Relaxed structures: MgSnSb2

In MgSnSb2, every Sb atom was replaced by N or Bi. Each began in the structure of MgSnSb2, and the atoms and the lattice relaxed within its symmetry.

MgSnSb2 (I-42d), relaxed in LDA (GPAW):
{"group": "I-42d", "cell": {"a": 6.464, "c": 12.704}, "sites": [["Mg", "4a", 0, 0, 0], ["Sb", "8d", 0.2486, 0.75, 0.125], ["Sn", "4b", 0, 0, 0.5]]}

MgSnN2 (I-42d), relaxed in LDA (GPAW):
{"group": "I-42d", "cell": {"a": 4.776, "c": 9.458}, "sites": [["Mg", "4a", 0, 0, 0], ["N", "8d", 0.246, 0.75, 0.625], ["Sn", "4b", 0, 0, 0.5]]}

MgSnBi2 (I-42d), relaxed in LDA (GPAW):
{"group": "I-42d", "cell": {"a": 6.633, "c": 13.082}, "sites": [["Bi", "8d", 0.2456, 0.75, 0.125], ["Mg", "4a", 0, 0, 0], ["Sn", "4b", 0, 0, 0.5]]}

MgSnBi2 (I-42d), held on the lattice of MgSnSb2, relaxed in r2SCAN (VASP):
{"group": "I-42d", "cell": {"a": 6.564, "c": 12.916}, "sites": [["Bi", "8d", 0.2418, 0.75, 0.125], ["Mg", "4a", 0, 0, 0], ["Sn", "4b", 0, 0, 0.5]]}

MgSnBi2 (I-42d), held on the lattice of MgSnSb2, relaxed in PBEsol (VASP):
{"group": "I-42d", "cell": {"a": 6.544, "c": 12.856}, "sites": [["Bi", "8d", 0.2424, 0.75, 0.125], ["Mg", "4a", 0, 0, 0], ["Sn", "4b", 0, 0, 0.5]]}

MgSnBi2 (I-42d), held on the lattice of MgSnSb2, relaxed in LDA (GPAW):
{"group": "I-42d", "cell": {"a": 6.464, "c": 12.703}, "sites": [["Bi", "8d", 0.2419, 0.75, 0.125], ["Mg", "4a", 0, 0, 0], ["Sn", "4b", 0, 0, 0.5]]}
